Relaxed structures from a DFT study of the coincidence interface of Si-terminated NiSi2(111) with O-terminated α-quartz SiO2(0001)

They can include metastable forms and reference structures, such as a clean host or a free molecule. Learned potentials proposed many of the starting structures, and made any amorphous part.

A slab (Ni23O48Si66), relaxed in r2SCAN with the first 12 atoms held:
137
Lattice="9.52 3.2978 0 -7.616 6.5957 0 0 0 31.4211" pbc="T T F"
Si 2.031 1.627 24.255
Si 6.791 3.276 24.255
Si -1.777 4.925 24.255
Si 2.983 6.574 24.255
O -1.82 3.411 24.894
O 2.94 5.059 24.894
O -5.628 6.708 24.894
O -0.868 8.357 24.894
O 1.72 2.729 25.421
O 6.48 4.378 25.421
O -2.088 6.027 25.421
O 2.672 7.676 25.421
Si -1.479 4.015 5.544
Si 2.325 4.015 5.533
Si 0.428 0.716 5.568
Si 6.14 4.007 5.555
Si -3.38 7.297 5.571
Si 0.413 7.319 5.561
Si 4.222 7.326 5.559
Ni 0.428 2.925 6.233
Ni 4.232 2.899 6.236
Ni 2.307 6.22 6.236
Ni 6.127 6.217 6.23
Ni 8.042 2.921 6.284
Ni -5.282 6.218 6.295
Ni -1.471 6.199 6.259
Si -1.477 1.837 6.948
Si 4.214 5.108 6.898
Si 2.318 1.83 6.973
Si -3.374 5.11 6.971
Si 0.428 5.106 6.991
Si -1.479 8.398 6.959
Si 2.331 8.411 6.972
Si 0.42 2.928 8.541
Si 4.226 2.885 8.531
Si 2.296 6.223 8.536
Si 6.125 6.227 8.526
Si 8.058 2.914 8.573
Si -5.269 6.222 8.585
Si -1.462 6.186 8.562
Ni 4.185 5.101 9.2
Ni 2.313 1.835 9.341
Ni -1.482 1.854 9.291
Ni -3.361 5.107 9.326
Ni -1.46 8.372 9.303
Ni 2.352 8.415 9.327
Ni 0.429 5.097 9.381
Si 6.109 4.026 9.944
Si 0.402 0.734 10.108
Si -3.394 7.307 10.104
Si 4.258 7.287 10.093
Si -1.468 4.035 10.226
Si 2.303 4.013 10.229
Si 0.461 7.296 10.17
Si 4.152 5.103 11.488
Si 2.288 1.814 11.733
Si -1.517 1.866 11.666
Si -3.347 5.12 11.745
Si -1.439 8.357 11.663
Si 2.387 8.435 11.681
Si 0.451 5.132 11.853
Ni 6.063 4.029 12.109
Ni -3.424 7.322 12.348
Ni 4.314 7.285 12.334
Ni 0.351 0.746 12.374
Ni 0.538 7.334 12.45
Ni -1.476 4.048 12.545
Ni 2.321 3.915 12.628
Si 0.407 2.889 13.245
Si 4.372 2.858 13.18
Si 7.942 2.954 13.199
Si -5.328 6.213 13.179
Si 6.214 6.085 13.269
Si -1.486 6.365 13.317
Ni 4.115 5.191 13.729
Si 2.515 6.929 13.762
Ni 6.175 3.527 14.433
Si 2.499 4.325 15.059
Si 3.253 8.702 15.243
Si -1.353 7.928 15.257
Si 6.921 5.185 15.597
O 1.232 5.055 15.774
O -1.057 2.006 16.075
O -7.272 6.36 16.055
O 3.191 3.373 16.178
O -5.039 4.962 16.177
O -0.155 7.27 16.156
O -2.705 7.927 16.187
O 6.029 6.17 16.474
Si 0.601 6.056 16.932
Si -0.335 0.884 17.027
Si 4.221 2.485 17.113
Si -4.176 4.118 17.256
O 1.846 6.702 17.718
O 0.777 1.672 17.846
O 5.392 3.396 17.758
O -3.021 5.072 17.802
O 8.03 3.479 17.891
O -0.403 5.232 17.876
O 3.364 1.756 18.237
O 4.386 6.789 18.362
Si 6.674 3.359 18.793
Si -1.736 5.018 18.803
Si 1.941 1.548 18.98
Si 2.901 6.535 18.959
O -1.7 3.575 19.508
O 2.809 5.025 19.487
O -5.72 6.644 19.539
O -0.877 8.546 19.542
O 6.559 4.609 19.774
O -1.916 6.195 19.859
O 1.712 2.703 20.062
O 2.601 7.653 20.063
Si -2.405 2.59 20.615
Si 2.243 4.097 20.713
Si -6.342 5.722 20.738
Si -1.473 7.524 20.669
O -3.679 3.292 21.293
O -2.773 8.186 21.337
O 1.001 4.877 21.361
O 1.94 9.809 21.371
O -1.286 2.15 21.668
O 3.458 3.8 21.712
O -0.313 7.147 21.705
O -5.147 5.415 21.751
Si -0.405 1.042 22.469
Si 4.363 2.675 22.468
Si -4.2 4.307 22.47
Si 0.552 5.998 22.467
O 0.919 1.746 23.042
O 5.683 3.387 23.04
O 1.877 6.695 23.044
O -2.898 5.041 23.056
O 4.436 6.816 23.547
O 3.473 1.917 23.557
O 8.227 3.607 23.576
O -0.346 5.251 23.558

A slab (Ni23O48Si66), relaxed in r2SCAN with the first 12 atoms held:
137
Lattice="9.52 3.2978 0 -7.616 6.5957 0 0 0 31.4211" pbc="T T F"
Si 2.031 1.627 24.255
Si 6.791 3.276 24.255
Si -1.777 4.925 24.255
Si 2.983 6.574 24.255
O -1.82 3.411 24.894
O 2.94 5.059 24.894
O -5.628 6.708 24.894
O -0.868 8.357 24.894
O 1.72 2.729 25.421
O 6.48 4.378 25.421
O -2.088 6.027 25.421
O 2.672 7.676 25.421
Si 0.723 1.512 5.794
Si -4.985 4.822 5.775
Si -1.178 4.824 5.799
Si 2.623 4.802 5.764
Si 6.441 4.808 5.761
Si -3.072 8.102 5.79
Si 0.724 8.109 5.788
Ni -3.086 3.721 6.468
Ni 0.713 3.709 6.5
Ni 4.535 3.703 6.462
Ni 8.339 3.709 6.506
Ni -4.982 7.018 6.499
Ni -1.17 7.017 6.534
Ni 2.637 7.002 6.471
Si -1.197 2.612 7.189
Si 2.628 2.626 7.188
Si 6.432 2.625 7.215
Si -3.08 5.914 7.194
Si 0.74 5.908 7.188
Si 4.542 5.897 7.155
Si 2.633 9.2 7.171
Si -3.085 3.728 8.757
Si 0.702 3.714 8.783
Si 4.532 3.705 8.754
Si 8.342 3.707 8.789
Si -4.975 7.029 8.782
Si -1.168 7.022 8.817
Si 2.646 7 8.758
Ni 4.553 5.89 9.506
Ni 2.652 9.196 9.515
Ni -1.217 2.617 9.557
Ni 2.615 2.646 9.552
Ni 6.428 2.631 9.605
Ni -3.072 5.921 9.557
Ni 0.748 5.906 9.55
Si 0.709 1.51 10.284
Si -4.973 4.794 10.309
Si -1.157 4.824 10.325
Si 0.748 8.103 10.301
Si 2.642 4.83 10.369
Si 6.429 4.815 10.42
Si -3.115 8.122 10.352
Si 4.558 5.9 11.806
Si -1.236 2.63 11.915
Si 2.563 2.622 11.911
Si -3.077 5.949 11.924
Si 0.773 5.895 11.941
Si 2.678 9.2 11.852
Si 6.43 2.601 11.959
Ni 0.652 1.491 12.536
Ni 0.751 8.077 12.543
Ni -4.931 4.779 12.571
Ni -1.114 4.835 12.584
Ni -3.16 8.123 12.63
Ni 2.644 4.807 12.689
Ni 6.425 4.827 12.872
Si 0.736 3.623 13.438
Si 4.537 3.645 13.359
Si 8.334 3.66 13.364
Si -2.982 3.874 13.393
Si -1.202 6.996 13.372
Si -5.093 7.003 13.467
Si 2.637 7.338 13.645
Ni 4.329 5.869 14.062
Ni 1.12 8.661 14.87
Si 2.32 4.593 15.037
Si -2.691 2.428 15.118
Si -6.121 5.894 15.301
Si -1.044 8.031 15.486
O 1.206 5.448 15.846
O 5.134 2.042 15.944
O -1.376 2.025 15.982
O 3.187 3.772 16.142
O 5.573 6.075 16.131
O -7.406 6.451 16.246
O -5.069 5.177 16.281
O -0.513 7.176 16.749
Si 4.136 2.764 17.021
Si -0.633 1.034 17.068
Si -4.23 4.084 17.14
Si 0.576 6.068 17.215
O -2.831 4.74 17.569
O 3.132 1.729 17.741
O 0.494 1.816 17.875
O 7.737 3.597 17.886
O 1.788 6.798 17.953
O 5.097 3.525 18.055
O -0.244 4.985 18.071
O 4.404 6.843 18.338
Si 1.859 1.619 18.775
Si -1.716 4.853 18.782
Si 6.481 3.389 18.924
Si 2.967 6.629 19.067
O -5.732 6.744 19.421
O -0.976 8.512 19.522
O -1.757 3.464 19.567
O 2.93 5.132 19.602
O -2.023 6.137 19.69
O 1.864 2.784 19.853
O 6.481 4.543 20.012
O 2.724 7.762 20.154
Si -1.514 7.403 20.6
Si -2.491 2.589 20.739
Si 2.334 4.088 20.7
Si -6.29 5.896 20.722
O 0.054 0.083 21.301
O -3.762 3.396 21.287
O 1.06 4.749 21.4
O -2.765 8.037 21.374
O -0.296 6.968 21.539
O 3.527 3.695 21.676
O -1.377 2.229 21.824
O -5.095 5.629 21.754
Si 0.573 5.917 22.442
Si -0.424 1.096 22.503
Si 4.4 2.579 22.47
Si -4.231 4.437 22.47
O 5.71 3.329 23.013
O 1.862 6.664 23.035
O 0.917 1.785 23.052
O -2.89 5.086 23.053
O -0.349 5.227 23.543
O 4.396 6.923 23.515
O 3.485 1.879 23.571
O 8.244 3.569 23.571

A periodic cell (Ni37O48Si94), relaxed in r2SCAN with the first 33 atoms held:
179
Lattice="9.52 3.2978 0 -7.616 6.5957 0 -0.1649 -0.3403 27.5244" pbc="T T T"
Si -0.739 6.112 0.195
Si 3.979 2.213 0.336
Si 0.346 2.714 0.984
Si 2.35 6.122 0.952
Si 0.347 9.299 0.98
Si -5.315 5.95 1.057
Si 6.154 6.004 1.196
Ni -1.618 8.022 1.566
Ni 2.272 1.624 1.801
Ni 0.479 4.942 1.777
Ni 4.214 4.853 1.807
Ni -1.544 1.552 1.911
Ni 2.259 8.229 1.861
Ni -3.453 4.835 1.975
Si 0.386 0.519 2.417
Si 6.069 3.645 2.403
Si 4.151 7.057 2.435
Si -1.454 3.814 2.48
Si 2.314 3.779 2.501
Si -3.461 7.039 2.482
Si 0.355 7.12 2.463
Si -4.725 6.438 25.796
Si 0.007 7.894 25.789
Si -1.216 3.281 25.971
Si 3.422 4.505 26.134
O 3.299 1.285 26.399
O 0.062 6.481 26.567
O -1.65 4.631 26.768
O -0.281 2.346 26.924
O 7.673 2.518 26.865
O -5.008 5.403 27.009
O 2.869 5.795 26.954
O 3.897 3.492 27.357
Si -1.549 8.125 3.911
Si 2.297 1.585 4.05
Si 4.202 4.812 4.035
Si 0.423 4.877 4.037
Si -1.513 1.575 4.115
Si 2.284 8.171 4.088
Si -3.375 4.896 4.155
Ni 6.107 3.714 4.829
Ni 4.211 7.032 4.825
Ni 0.389 0.483 4.883
Ni -1.47 3.773 4.904
Ni 2.309 3.769 4.913
Ni -3.422 7.09 4.904
Ni 0.362 7.077 4.868
Si 0.414 2.668 5.632
Si 4.204 2.668 5.63
Si 6.122 5.937 5.571
Si -5.325 5.957 5.585
Si -1.514 5.981 5.628
Si 2.28 5.977 5.581
Si 0.394 9.259 5.607
Si 6.108 3.745 7.148
Si 0.389 0.474 7.191
Si -1.496 3.771 7.196
Si 2.309 3.765 7.199
Si -3.415 7.079 7.194
Si 0.371 7.066 7.172
Si 4.196 7.055 7.15
Ni 6.107 5.948 7.901
Ni -5.323 5.958 7.927
Ni 2.279 5.977 7.923
Ni 0.41 2.671 7.979
Ni 4.216 2.671 7.982
Ni -1.524 5.97 7.979
Ni 0.393 9.254 7.956
Si -1.509 1.567 8.696
Si 2.314 1.559 8.731
Si -3.425 4.848 8.703
Si 0.389 4.88 8.724
Si 4.19 4.877 8.681
Si 2.3 8.162 8.719
Si -1.509 8.166 8.757
Si 6.097 5.948 10.243
Si 0.41 2.673 10.302
Si 4.214 2.663 10.315
Si -5.309 5.969 10.281
Si -1.535 5.987 10.31
Si 2.278 5.978 10.268
Si 0.401 9.245 10.296
Ni -1.506 1.562 10.993
Ni 2.321 1.564 11.046
Ni -3.435 4.835 11.014
Ni 0.375 4.899 11.037
Ni 4.175 4.878 10.973
Ni 2.32 8.158 11.033
Ni -1.506 8.169 11.095
Si 0.417 0.476 11.805
Si -1.523 3.761 11.772
Si 2.285 3.768 11.816
Si 6.089 3.789 11.8
Si -3.404 7.042 11.865
Si 4.196 7.041 11.859
Si 0.397 7.111 11.871
Si -1.466 1.556 13.339
Si 4.151 4.812 13.322
Si -3.432 4.806 13.404
Si 0.337 4.967 13.398
Si 2.334 8.198 13.428
Si 2.422 1.601 13.534
Si -1.57 8.252 13.637
Ni 0.454 0.492 14.046
Ni -1.513 3.75 14.015
Ni 6.137 3.92 14.028
Ni 2.157 3.888 14.057
Ni -3.361 6.913 14.117
Ni 4.196 7.037 14.138
Ni 0.423 7.203 14.134
Ni 4.154 2.692 14.601
Si 0.396 2.665 14.809
Si -5.305 5.975 14.844
Si 2.2 6.027 14.848
Si 7.993 2.825 14.924
Si -1.398 5.987 14.908
Si -3.399 2.702 14.951
Ni 4.044 4.964 15.673
Si -1.41 3.058 16.31
Si 3.705 2.906 16.74
Si 8.07 4.041 16.976
Si -0.896 5.216 17.102
Si 3.928 6.357 17.274
O 2.286 2.949 17.6
O 4.638 1.925 17.69
O 2.932 7.576 17.68
O -0.136 0.134 17.756
O 0.599 5.041 17.784
O 6.829 4.159 18.069
O -1.756 6.141 18.106
O 5.211 6.454 18.266
Si 1.483 3.937 18.603
Si 2.186 8.71 18.601
Si -2.595 7.358 18.757
Si 6.181 5.341 18.982
O 0.825 8.09 19.204
O -3.912 6.666 19.376
O 2.598 4.764 19.475
O -2.152 2.943 19.595
O 0.503 3.05 19.558
O -6.366 5.853 19.798
O -1.699 7.995 19.945
O 5.226 4.586 20.036
Si -0.83 3.175 20.495
Si -4.948 6.164 20.495
Si -0.183 8.207 20.466
Si 3.729 4.602 20.649
O -0.814 4.662 21.109
O 7.535 3.047 21.195
O -4.467 4.809 21.259
O 3.496 3.197 21.381
O 0.244 7.053 21.51
O 2.453 0.749 21.564
O 3.633 5.864 21.64
O -0.904 2.092 21.68
Si -0.308 5.718 22.225
Si 4.299 7.159 22.35
Si 3.001 2.025 22.374
Si 7.943 4.086 22.367
O 3.1 8.005 22.997
O 0.912 5.094 23.096
O -1.602 6.113 23.096
O 1.742 2.578 23.209
O -0.443 0.172 23.306
O 4.266 1.578 23.275
O 6.634 4.441 23.266
O -4.169 3.39 23.481
Si 2.34 8.954 24.046
Si 1.132 3.801 24.062
Si -2.444 7.085 24.064
Si 5.905 5.427 24.337
O -0.345 3.499 24.628
O -3.443 6.08 24.867
O -6.084 6.456 24.925
O 1.326 8.008 24.873
O -1.387 7.944 24.952
O 4.65 4.749 25.113
O 2.159 4.012 25.278
O -2.578 2.569 25.487

A periodic cell (Ni37O48Si94), relaxed in r2SCAN with the first 33 atoms held:
179
Lattice="9.52 3.2978 0 -7.616 6.5957 0 -0.1649 -0.3403 27.5244" pbc="T T T"
Si -0.739 6.112 0.195
Si 3.979 2.213 0.336
Si 0.346 2.714 0.984
Si 2.35 6.122 0.952
Si 0.347 9.299 0.98
Si -5.315 5.95 1.057
Si 6.154 6.004 1.196
Ni -1.618 8.022 1.566
Ni 2.272 1.624 1.801
Ni 0.479 4.942 1.777
Ni 4.214 4.853 1.807
Ni -1.544 1.552 1.911
Ni 2.259 8.229 1.861
Ni -3.453 4.835 1.975
Si 0.386 0.519 2.417
Si 6.069 3.645 2.403
Si 4.151 7.057 2.435
Si -1.454 3.814 2.48
Si 2.314 3.779 2.501
Si -3.461 7.039 2.482
Si 0.355 7.12 2.463
Si -4.725 6.438 25.796
Si 0.007 7.894 25.789
Si -1.216 3.281 25.971
Si 3.422 4.505 26.134
O 3.299 1.285 26.399
O 0.062 6.481 26.567
O -1.65 4.631 26.768
O -0.281 2.346 26.924
O 7.673 2.518 26.865
O -5.008 5.403 27.009
O 2.869 5.795 26.954
O 3.897 3.492 27.357
Si -1.539 8.124 3.911
Si 4.212 4.806 4.034
Si 0.428 4.877 4.036
Si -1.499 1.571 4.117
Si 2.31 1.583 4.051
Si 2.295 8.165 4.088
Si -3.363 4.894 4.157
Ni 6.123 3.713 4.836
Ni 4.225 7.021 4.824
Ni 0.406 0.478 4.884
Ni -1.462 3.767 4.906
Ni 2.314 3.769 4.909
Ni -3.406 7.088 4.911
Ni 0.371 7.074 4.875
Si 0.424 2.664 5.634
Si 4.214 2.671 5.631
Si -5.309 5.945 5.586
Si 6.135 5.935 5.589
Si -1.499 5.972 5.638
Si 2.294 5.973 5.59
Si 0.411 9.254 5.616
Si 4.219 7.04 7.149
Si 0.418 0.463 7.191
Si 6.138 3.741 7.156
Si -1.478 3.761 7.2
Si 2.32 3.767 7.195
Si -3.39 7.078 7.201
Si 0.389 7.055 7.178
Ni -5.292 5.934 7.923
Ni 6.131 5.94 7.931
Ni 2.298 5.974 7.934
Ni 0.426 2.661 7.981
Ni 4.23 2.69 7.977
Ni -1.504 5.951 7.997
Ni 0.433 9.245 7.971
Si 2.337 1.54 8.701
Si -1.484 1.555 8.717
Si -3.4 4.837 8.745
Si 0.42 4.866 8.739
Si 4.208 4.887 8.718
Si -1.49 8.162 8.724
Si 2.337 8.147 8.751
Si 0.43 2.651 10.302
Si 4.23 2.687 10.294
Si -5.276 5.93 10.275
Si -1.487 5.961 10.325
Si 2.311 5.972 10.284
Si 6.138 5.951 10.278
Si 0.442 9.223 10.305
Ni -1.474 1.535 11.019
Ni 2.349 1.529 10.992
Ni 4.205 4.911 11.031
Ni -1.496 8.171 11.032
Ni -3.397 4.831 11.088
Ni 0.427 4.869 11.064
Ni 2.369 8.136 11.09
Si 0.438 0.434 11.82
Si -1.461 3.742 11.792
Si 2.327 3.731 11.793
Si 6.103 3.787 11.794
Si -3.367 7.04 11.838
Si 0.425 7.084 11.839
Si 4.241 7.073 12.018
Si 2.37 1.457 13.348
Si -1.447 1.489 13.364
Si 4.097 4.914 13.367
Si -1.493 8.219 13.426
Si -3.33 4.804 13.493
Si 0.532 4.951 13.509
Si 2.397 8.046 13.601
Ni 2.34 3.586 14.025
Ni -1.396 3.701 14.013
Ni 6.068 3.831 14.027
Ni 0.476 0.4 14.072
Ni -3.33 6.992 14.121
Ni 0.356 7.216 14.068
Ni 2.343 5.927 14.549
Ni 4.408 7.104 14.494
Si 0.488 2.589 14.814
Si 4.227 2.573 14.775
Si -1.359 5.955 14.855
Si -3.23 2.605 14.97
Si 7.986 2.779 14.966
Si -5.247 6.016 14.954
Ni 4.266 4.729 15.665
Si -1.288 3.032 16.322
Si 3.996 6.657 16.781
Si 8.082 4.042 17.012
Si -0.893 5.235 17.063
Si 3.822 3.177 17.16
O 2.839 7.544 17.555
O 0.596 5.103 17.747
O -0.157 0.117 17.815
O 4.692 1.978 17.847
O 2.355 3.071 17.88
O 5.232 6.594 17.901
O -1.77 6.159 18.047
O 6.824 4.264 18.065
Si 2.175 8.636 18.568
Si 1.341 4.027 18.718
Si 6.016 5.483 18.806
Si -2.577 7.32 18.817
O 0.813 8.051 19.217
O 0.238 3.073 19.442
O -3.907 6.604 19.355
O -2.423 3.041 19.659
O 4.904 4.703 19.691
O 2.24 4.848 19.79
O -6.335 5.727 19.758
O -1.685 7.875 20.039
Si -1.029 3.21 20.466
Si -4.956 6.139 20.477
Si -0.163 8.161 20.503
Si 3.604 4.657 20.658
O -0.891 4.681 21.111
O 7.495 3.016 21.211
O -4.439 4.845 21.314
O 3.56 3.215 21.372
O 2.427 0.789 21.473
O -1.01 2.099 21.63
O 0.294 7.027 21.554
O 3.725 5.859 21.71
Si -0.3 5.69 22.232
Si 3.023 2.021 22.327
Si 7.914 4.08 22.355
Si 4.339 7.183 22.397
O 3.116 8.013 23.02
O 0.927 5.033 23.064
O -1.559 6.088 23.149
O 4.279 1.524 23.216
O 1.778 2.551 23.202
O -0.429 0.194 23.268
O 6.621 4.429 23.281
O -4.129 3.426 23.532
Si 2.336 8.977 24.041
Si 1.145 3.763 24.056
Si -2.436 7.074 24.065
Si 5.911 5.427 24.353
O -0.336 3.474 24.627
O -3.447 6.08 24.867
O -6.094 6.471 24.935
O 1.31 8.032 24.857
O -1.4 7.95 24.966
O 4.647 4.754 25.115
O 2.162 4.002 25.277
O -2.571 2.548 25.508

A periodic cell (Ni37O48Si94), relaxed in r2SCAN with the first 33 atoms held:
179
Lattice="9.52 3.2978 0 -7.616 6.5957 0 -0.1649 -0.3403 27.5244" pbc="T T T"
Si -0.739 6.112 0.195
Si 3.979 2.213 0.336
Si 0.346 2.714 0.984
Si 2.35 6.122 0.952
Si 0.347 9.299 0.98
Si -5.315 5.95 1.057
Si 6.154 6.004 1.196
Ni -1.618 8.022 1.566
Ni 2.272 1.624 1.801
Ni 0.479 4.942 1.777
Ni 4.214 4.853 1.807
Ni -1.544 1.552 1.911
Ni 2.259 8.229 1.861
Ni -3.453 4.835 1.975
Si 0.386 0.519 2.417
Si 6.069 3.645 2.403
Si 4.151 7.057 2.435
Si -1.454 3.814 2.48
Si 2.314 3.779 2.501
Si -3.461 7.039 2.482
Si 0.355 7.12 2.463
Si -4.725 6.438 25.796
Si 0.007 7.894 25.789
Si -1.216 3.281 25.971
Si 3.422 4.505 26.134
O 3.299 1.285 26.399
O 0.062 6.481 26.567
O -1.65 4.631 26.768
O -0.281 2.346 26.924
O 7.673 2.518 26.865
O -5.008 5.403 27.009
O 2.869 5.795 26.954
O 3.897 3.492 27.357
Si -1.545 8.127 3.911
Si 2.299 1.586 4.049
Si 4.205 4.809 4.036
Si 0.425 4.878 4.038
Si -1.51 1.575 4.115
Si 2.287 8.169 4.089
Si -3.369 4.901 4.155
Ni 6.111 3.717 4.838
Ni 4.221 7.031 4.82
Ni 0.392 0.481 4.884
Ni -1.468 3.772 4.906
Ni 2.309 3.769 4.916
Ni -3.417 7.096 4.909
Ni 0.365 7.076 4.877
Si 0.415 2.666 5.633
Si 4.207 2.674 5.643
Si 6.127 5.94 5.584
Si -5.319 5.956 5.585
Si -1.512 5.979 5.632
Si 2.291 5.979 5.584
Si 0.398 9.26 5.616
Si 4.214 7.056 7.146
Si 0.393 0.471 7.19
Si -1.491 3.768 7.198
Si 2.314 3.77 7.202
Si 6.121 3.751 7.158
Si -3.408 7.088 7.198
Si 0.379 7.061 7.18
Ni -5.313 5.955 7.923
Ni 2.304 5.984 7.924
Ni 6.12 5.953 7.927
Ni 0.41 2.665 7.98
Ni 4.223 2.691 8
Ni -1.528 5.961 7.985
Ni 0.404 9.251 7.973
Si -1.503 1.563 8.717
Si 2.318 1.556 8.717
Si -3.426 4.85 8.736
Si 0.407 4.881 8.697
Si 4.207 4.892 8.719
Si -1.503 8.157 8.747
Si 2.316 8.164 8.737
Si 0.403 2.664 10.3
Si 4.228 2.679 10.319
Si -5.312 5.964 10.278
Si -1.531 5.957 10.311
Si 2.317 5.986 10.266
Si 6.122 5.961 10.277
Si 0.41 9.238 10.309
Ni -1.504 1.544 11.029
Ni 2.324 1.562 11.019
Ni 0.413 4.895 10.989
Ni 4.212 4.911 11.039
Ni -3.447 4.845 11.07
Ni -1.501 8.139 11.075
Ni 2.333 8.158 11.068
Si -1.497 3.765 11.748
Si 0.4 0.476 11.819
Si 2.317 3.782 11.773
Si 6.102 3.76 11.8
Si -3.407 7.028 11.864
Si 0.425 7.079 11.856
Si 4.2 7.077 11.982
Si 0.42 4.91 13.344
Si 2.324 1.548 13.378
Si 4.273 4.917 13.397
Si -1.582 1.556 13.456
Si -1.511 8.099 13.477
Si 2.325 8.185 13.483
Si -3.429 4.739 13.562
Ni -1.402 3.799 13.949
Ni 6.025 3.645 14.023
Ni 2.297 3.783 14.002
Ni 0.415 0.49 14.063
Ni -3.419 6.971 14.13
Ni 0.443 7.117 14.133
Ni 4.117 7.083 14.385
Ni -3.316 2.634 14.755
Si 4.143 2.58 14.798
Si 0.461 2.674 14.816
Si 7.966 2.765 14.945
Si -5.344 6 14.928
Si -1.425 5.959 14.88
Si 2.132 5.896 14.959
Ni 3.941 4.807 15.697
Si -1.464 3.023 16.157
Si 4.123 6.719 16.789
Si 8.063 4.065 16.961
Si 3.736 3.089 17.108
Si -0.989 5.161 17.073
O 2.972 7.621 17.58
O -0.156 0.142 17.748
O 0.511 5.012 17.744
O 2.276 2.968 17.845
O 4.683 2.001 17.875
O -4.164 3.316 17.88
O 6.835 4.252 18.057
O -1.816 6.141 18.053
Si 2.21 8.696 18.544
Si 1.307 3.957 18.699
Si 6.057 5.471 18.815
Si -2.577 7.332 18.826
O 0.857 8.069 19.182
O -3.905 6.644 19.399
O 0.243 3.017 19.49
O -2.403 3.011 19.702
O 4.906 4.726 19.671
O 2.245 4.803 19.721
O -6.359 5.837 19.765
O -1.643 7.88 20.017
Si -1.016 3.195 20.51
Si -4.966 6.161 20.499
Si -0.121 8.17 20.47
Si 3.594 4.643 20.617
O -0.869 4.678 21.125
O 7.528 3.023 21.189
O 3.565 3.199 21.334
O -4.479 4.82 21.279
O 2.442 0.77 21.545
O 0.329 7.03 21.521
O -1.012 2.111 21.696
O 3.678 5.842 21.679
Si -0.297 5.721 22.225
Si 3.024 2.046 22.337
Si 7.923 4.06 22.367
Si 4.325 7.15 22.371
O 3.128 7.979 23.042
O 0.911 5.086 23.101
O -1.576 6.15 23.102
O 1.769 2.606 23.176
O -0.415 0.165 23.263
O 4.271 1.587 23.258
O 6.628 4.374 23.303
O -4.117 3.378 23.477
Si 2.346 8.956 24.045
Si 1.138 3.795 24.059
Si -2.444 7.102 24.061
Si 5.917 5.405 24.342
O -0.337 3.483 24.629
O -3.448 6.09 24.855
O -6.093 6.466 24.937
O 1.314 8.021 24.864
O -1.399 7.954 24.973
O 4.647 4.756 25.116
O 2.159 4.002 25.283
O -2.572 2.554 25.496
